Relaxed structures: Fm-3m YB12(110) on Im-3m W(110)

1 cell of YB12(110) on 6 of W(110), with [1-10] along [1-1-1]; the film is strained by +3.3% and +3.3% in the plane and −0.7% along its normal. The learned potential PET-MAD placed the film on the substrate, for up to three pairs of terminations. DFT then relaxed up to 6 Å on each side of the interface, with the rest of the substrate held and the rest of the film rigid, and the same atoms of each slab alone.

The interface (48 B, 36 W and 4 Y atoms), relaxed in r2SCAN+rVV10:
88
Lattice="-5.4713 0 0 0 -7.7376 0 0 0 35.84" pbc="T T F"
W -4.559 -6.445 6.896
W -1.823 -6.445 6.896
W -5.47 -3.866 6.896
W -2.735 -3.866 6.896
W -3.647 -1.287 6.896
W -0.911 -1.287 6.896
W -5.47 -7.736 9.047
W -2.734 -7.736 9.047
W -3.646 -5.157 9.047
W -0.911 -5.157 9.047
W -4.558 -2.578 9.047
W -1.823 -2.578 9.047
W -4.559 -6.448 11.275
W -1.824 -6.448 11.275
W -2.736 -3.869 11.275
W 0 -3.869 11.275
W -3.647 -1.29 11.275
W -0.912 -1.29 11.275
W -5.463 -7.733 13.513
W -2.728 -7.732 13.504
W -3.644 -5.154 13.517
W -0.91 -5.152 13.509
W -4.56 -2.577 13.501
W -1.823 -2.576 13.51
W -4.561 -6.435 15.738
W -2.734 -3.854 15.739
W -0.893 -1.283 15.736
W -1.82 -6.43 15.761
W -0.003 -3.862 15.753
W -3.637 -1.287 15.757
W -0.942 -5.103 17.913
W -4.509 -2.583 17.922
W -2.747 0.001 17.897
W -0.031 -7.731 18.02
W -3.702 -5.171 18.025
W -1.76 -2.532 18.037
B -2.381 -4.063 19.596
B -0.288 -1.587 19.64
B -3.971 -1.166 19.605
B -3.886 -6.803 19.663
B -0.18 -6.273 19.692
B -3.119 -5.369 20.442
B -1.197 -5.106 20.437
B -1.272 -2.809 20.414
B -3.186 -2.601 20.381
B -5.143 -0.062 20.477
B -4.048 -3.954 21.343
Y -2.185 -0.112 21.33
B -0.346 -3.946 21.429
B -3.158 -5.324 22.209
B -1.318 -5.267 22.238
B -3.135 -2.587 22.178
B -1.322 -2.65 22.232
B -5.081 -0.083 22.197
B -4.071 -6.544 23.035
B -4.059 -1.363 23.021
B -0.44 -6.487 23.057
B -2.3 -3.96 23.062
B -0.434 -1.422 23.053
Y -4.991 -3.957 23.919
B -3.149 -0.09 23.907
B -1.325 -0.088 23.889
B -4.072 -6.528 24.825
B -0.43 -6.53 24.821
B -2.251 -3.959 24.806
B -4.074 -1.39 24.823
B -0.43 -1.387 24.823
B -1.343 -5.306 25.649
B -1.344 -2.61 25.65
B -3.161 -5.304 25.657
B -3.165 -2.616 25.653
B -4.984 -0.09 25.7
B -4.101 -3.958 26.424
B -0.419 -3.958 26.421
Y -2.248 -0.092 26.4
B -3.198 -5.164 27.48
B -1.32 -5.189 27.466
B -3.2 -2.751 27.478
B -1.32 -2.728 27.467
B -4.973 -0.089 27.458
B -4.122 -6.421 28.31
B -0.401 -6.432 28.308
B -2.236 -3.957 28.289
B -4.12 -1.493 28.309
B -0.4 -1.484 28.31
B -3.243 -0.087 28.718
B -1.285 -0.09 28.736
Y -5.009 -3.958 28.949

The strained slab of Fm-3m YB12(110) alone (48 B and 4 Y atoms), relaxed in r2SCAN+rVV10:
52
Lattice="-5.4713 0 0 0 -7.7376 0 0 0 22.4" pbc="T T F"
B -4.104 -6.873 6.558
B -4.106 -0.973 6.558
B -0.208 -6.329 6.68
B -0.211 -1.514 6.681
B -2.612 -3.922 6.802
B -3.19 -5.459 7.229
B -1.328 -5.165 7.162
B -1.328 -2.681 7.164
B -3.192 -2.387 7.227
B -5.294 -0.053 7.482
B -4.04 -3.923 7.88
B -0.351 -3.923 8.01
Y -2.211 -0.054 8.154
B -3.135 -5.256 9.04
B -3.133 -2.589 9.037
B -1.293 -5.122 9.057
B -1.291 -2.725 9.059
B -5.203 -0.054 9.177
B -4.075 -6.482 9.907
B -0.429 -6.367 9.934
B -2.324 -3.923 9.933
B -0.427 -1.479 9.936
B -4.074 -1.363 9.905
Y -4.951 -3.923 10.745
B -3.141 -0.054 10.71
B -1.28 -0.054 10.66
B -4.057 -6.492 11.696
B -0.415 -6.494 11.692
B -2.236 -3.923 11.677
B -4.059 -1.354 11.694
B -0.415 -1.352 11.694
B -3.146 -5.268 12.528
B -1.328 -5.27 12.52
B -3.15 -2.58 12.524
B -1.329 -2.575 12.521
B -4.969 -0.054 12.571
B -4.085 -3.922 13.295
B -0.404 -3.922 13.292
Y -2.233 -0.056 13.271
B -1.305 -5.153 14.338
B -3.184 -2.715 14.349
B -1.305 -2.692 14.338
B -4.958 -0.053 14.329
B -3.183 -5.129 14.351
B -4.107 -6.385 15.181
B -0.386 -6.396 15.179
B -2.221 -3.921 15.16
B -4.105 -1.458 15.18
B -0.385 -1.448 15.181
B -3.228 -0.051 15.589
B -1.27 -0.055 15.607
Y -4.994 -3.922 15.82

The interface (48 B, 36 W and 4 Y atoms), relaxed in r2SCAN+rVV10:
88
Lattice="-5.4713 0 0 0 -7.7376 0 0 0 36" pbc="T T F"
W -4.559 -6.445 6.551
W -1.823 -6.445 6.551
W -5.47 -3.866 6.551
W -2.735 -3.866 6.551
W -3.647 -1.287 6.551
W -0.911 -1.287 6.551
W -5.47 -7.736 8.702
W -2.734 -7.736 8.702
W -3.646 -5.157 8.702
W -0.911 -5.157 8.702
W -4.558 -2.578 8.702
W -1.823 -2.578 8.702
W -4.559 -6.448 10.93
W -1.824 -6.448 10.93
W -2.736 -3.869 10.93
W 0 -3.869 10.93
W -3.647 -1.29 10.93
W -0.912 -1.29 10.93
W -3.649 -5.139 13.165
W -0.915 -5.147 13.172
W -4.568 -2.584 13.169
W -1.836 -2.587 13.175
W -5.467 -0.01 13.154
W -2.734 -0.003 13.154
W -4.553 -6.435 15.345
W -1.817 -6.439 15.351
W -2.753 -3.838 15.449
W -0.011 -3.846 15.445
W -0.954 -1.352 15.374
W -3.647 -1.321 15.437
W -5.447 -0.151 17.386
W -2.725 -7.682 17.55
W -3.682 -5.162 17.577
W -0.939 -5.14 17.573
W -1.783 -2.576 17.969
W -4.545 -2.601 18.077
B -4.327 -6.865 18.952
B -0.635 -6.832 19.086
B -3.494 -0.737 19.386
B -1.497 -0.578 19.376
B -5.134 -5.506 19.565
B -0.682 -1.972 20.105
B -4.355 -1.944 20.271
Y -2.484 -5.589 20.416
B -1.633 -3.107 21.125
B -5.167 -5.553 21.247
B -3.401 -3.092 21.211
B -3.405 -0.471 21.154
B -1.56 -0.441 21.158
B -4.299 -6.954 22.027
B -0.646 -6.943 22.047
B -0.691 -4.315 22.028
B -4.314 -4.27 22.112
B -2.454 -1.757 22.059
Y -5.244 -1.781 22.812
B -3.407 -5.642 22.904
B -1.579 -5.638 22.91
B -4.312 -6.939 23.819
B -0.681 -6.919 23.845
B -0.651 -4.323 23.8
B -2.487 -1.758 23.776
B -4.285 -4.354 23.865
B -1.561 -3.075 24.619
B -5.222 -5.645 24.704
B -3.379 -3.1 24.676
B -3.402 -0.432 24.682
B -1.58 -0.423 24.699
Y -2.486 -5.637 25.507
B -4.329 -1.764 25.464
B -0.645 -1.763 25.458
B -5.247 -5.618 26.447
B -1.596 -3.01 26.38
B -3.453 -2.98 26.455
B -1.514 -0.573 26.518
B -3.398 -0.548 26.493
B -0.687 -4.244 27.169
B -0.574 -7.054 27.331
B -4.308 -7.015 27.303
B -4.399 -4.23 27.288
B -2.484 -1.787 27.38
B -3.369 -5.667 27.922
B -1.435 -5.662 27.858
Y -5.18 -1.85 28.172
B -0.361 -4.47 28.914
B -2.42 -2.181 29.029
B -4.199 -4.672 29.091
B -1.439 -3.357 29.436
B -3.105 -3.565 29.512

The strained slab of Fm-3m YB12(110) alone (48 B and 4 Y atoms), relaxed in r2SCAN+rVV10:
52
Lattice="-5.4713 0 0 0 -7.7376 0 0 0 24" pbc="T T F"
B -0.766 -7.038 6.76
B -5.336 -0.64 7.187
B -1.873 -0.435 7.204
B -4.786 -6.723 7.26
B -3.596 -0.409 7.269
Y -2.559 -5.686 8.048
B -4.406 -1.743 8.048
B -0.932 -1.744 8.116
B -1.699 -3.124 8.798
B -5.08 -5.809 8.913
B -3.507 -3.022 8.862
B -1.728 -0.363 9.038
B -3.486 -0.514 9.116
B -0.765 -4.452 9.644
B -4.379 -4.318 9.724
B -0.767 -6.886 9.805
B -4.401 -7.064 9.941
B -2.469 -1.793 9.853
B -3.498 -5.646 10.626
Y -5.315 -1.819 10.634
B -1.675 -5.632 10.671
B -0.711 -4.347 11.506
B -4.359 -6.928 11.648
B -0.726 -6.922 11.592
B -4.365 -4.352 11.559
B -2.499 -1.772 11.555
B -3.427 -3.109 12.435
B -1.608 -3.084 12.378
B -3.45 -0.441 12.442
B -5.269 -5.654 12.463
B -1.628 -0.432 12.458
B -4.376 -1.773 13.223
B -0.692 -1.773 13.217
Y -2.533 -5.646 13.266
B -1.643 -3.019 14.139
B -5.294 -5.627 14.207
B -3.501 -2.989 14.214
B -3.445 -0.557 14.252
B -1.561 -0.582 14.277
B -0.734 -4.253 14.929
B -4.447 -4.239 15.047
B -0.622 -7.063 15.09
B -4.356 -7.024 15.062
B -2.531 -1.796 15.14
B -1.482 -5.671 15.617
B -3.416 -5.676 15.682
Y -5.228 -1.86 15.931
B -0.408 -4.48 16.673
B -2.468 -2.19 16.788
B -4.247 -4.681 16.851
B -1.486 -3.367 17.195
B -3.152 -3.574 17.272

The interface (48 B, 36 W and 4 Y atoms), relaxed in r2SCAN+rVV10:
88
Lattice="-5.4713 0 0 0 -7.7376 0 0 0 35.84" pbc="T T F"
W -4.559 -6.445 6.825
W -1.823 -6.445 6.825
W -5.47 -3.866 6.825
W -2.735 -3.866 6.825
W -3.647 -1.287 6.825
W -0.911 -1.287 6.825
W -5.47 -7.736 8.976
W -2.734 -7.736 8.976
W -3.646 -5.157 8.976
W -0.911 -5.157 8.976
W -4.558 -2.578 8.976
W -1.823 -2.578 8.976
W -4.559 -6.448 11.204
W -1.824 -6.448 11.204
W -2.736 -3.869 11.204
W 0 -3.869 11.204
W -3.647 -1.29 11.204
W -0.912 -1.29 11.204
W -3.647 -5.158 13.419
W -0.911 -5.158 13.432
W -1.821 -2.571 13.43
W 0 -0.008 13.431
W -4.562 -2.572 13.456
W -2.731 -0.006 13.455
W -4.588 -6.476 15.63
W -2.703 -3.838 15.631
W -1.806 -6.471 15.651
W -0.015 -3.843 15.656
W -3.644 -1.29 15.72
W -0.91 -1.289 15.749
W -3.642 -5.157 17.552
W -5.447 -7.719 17.983
W -2.782 -7.692 18.015
W -0.91 -5.16 17.964
W -4.517 -2.627 18.019
W -1.842 -2.592 17.995
B -0.077 -1.412 19.7
B -1.819 -1.194 19.731
Y -3.666 -5.163 20.015
B -4.512 -7.668 20.326
B -2.826 -2.681 20.313
B -2.744 -7.645 20.439
B -0.915 -5.165 20.357
B -4.586 -2.666 20.445
B -5.47 -6.431 21.275
B -1.816 -6.425 21.349
B -1.857 -3.915 21.277
B -3.629 -1.295 21.256
B -0.036 -3.892 21.35
Y -0.922 -1.3 22.198
B -4.578 -5.178 22.325
B -2.745 -5.155 22.329
B -3.651 -1.297 22.994
B -1.855 -6.487 23.139
B -0.034 -6.511 23.085
B -0.002 -3.853 23.136
B -1.824 -3.816 23.089
B -4.571 -2.595 23.907
B -2.722 -2.572 23.902
B -4.596 -0.017 23.884
B -2.747 -0.005 23.922
B -0.948 -5.166 23.998
Y -3.644 -5.165 24.826
B -1.814 -1.298 24.827
B -0.003 -1.297 24.828
B -4.573 -7.668 25.685
B -0.968 -5.165 25.713
B -4.571 -2.661 25.686
B -2.735 -2.578 25.71
B -2.734 -0.014 25.709
B -3.803 -1.294 26.479
B -1.795 -6.549 26.555
B -5.446 -6.442 26.567
B -5.442 -3.888 26.565
B -1.797 -3.784 26.556
B -4.452 -5.167 27.428
Y -0.896 -1.297 27.374
B -2.656 -5.166 27.555
B -3.986 -1.294 28.227
B -1.854 -6.681 28.371
B -1.857 -3.652 28.374
B -5.4 -6.226 28.477
B -5.401 -4.102 28.471
B -4.328 -7.466 28.885
B -1.358 -5.166 28.866
B -4.327 -2.863 28.883
B -2.754 -2.213 29.018
B -2.753 -0.377 29.021

The strained slab of Fm-3m YB12(110) alone (48 B and 4 Y atoms), relaxed in r2SCAN+rVV10:
52
Lattice="-5.4713 0 0 0 -7.7376 0 0 0 22.4" pbc="T T F"
Y -3.64 -5.167 6.52
B -4.881 -1.299 6.715
B -2.407 -1.298 6.711
B -0.926 -5.167 7.164
B -4.541 -7.573 7.265
B -2.756 -7.578 7.269
B -4.531 -2.759 7.263
B -2.745 -2.757 7.271
B -1.831 -6.354 8.085
B -5.462 -6.338 8.073
B -5.457 -3.999 8.067
B -1.826 -3.977 8.091
B -3.64 -1.298 8.149
Y -0.92 -1.298 9.01
B -4.532 -5.167 9.099
B -2.758 -5.168 9.092
B -3.646 -1.298 9.849
B -1.832 -6.493 9.896
B -0.001 -6.49 9.889
B -1.834 -3.843 9.9
B -0.003 -3.843 9.884
B -4.577 -7.734 10.696
B -4.579 -2.6 10.694
B -2.727 -2.597 10.716
B -2.724 -0.002 10.714
B -0.93 -5.167 10.789
Y -3.633 -5.167 11.617
B -5.464 -1.3 11.62
B -1.803 -1.3 11.618
B -4.562 -7.67 12.476
B -0.957 -5.168 12.504
B -4.56 -2.663 12.477
B -2.724 -2.58 12.501
B -2.723 -0.017 12.5
B -1.784 -6.551 13.347
B -1.786 -3.787 13.347
B -3.792 -1.297 13.27
B -5.435 -6.445 13.358
B -5.431 -3.891 13.356
B -4.441 -5.17 14.219
Y -0.885 -1.3 14.165
B -2.645 -5.169 14.346
B -3.975 -1.296 15.018
B -1.843 -6.684 15.162
B -1.846 -3.654 15.165
B -5.389 -6.228 15.268
B -5.39 -4.105 15.262
B -4.317 -7.469 15.676
B -1.347 -5.169 15.657
B -4.316 -2.866 15.674
B -2.743 -2.215 15.81
B -2.742 -0.379 15.812
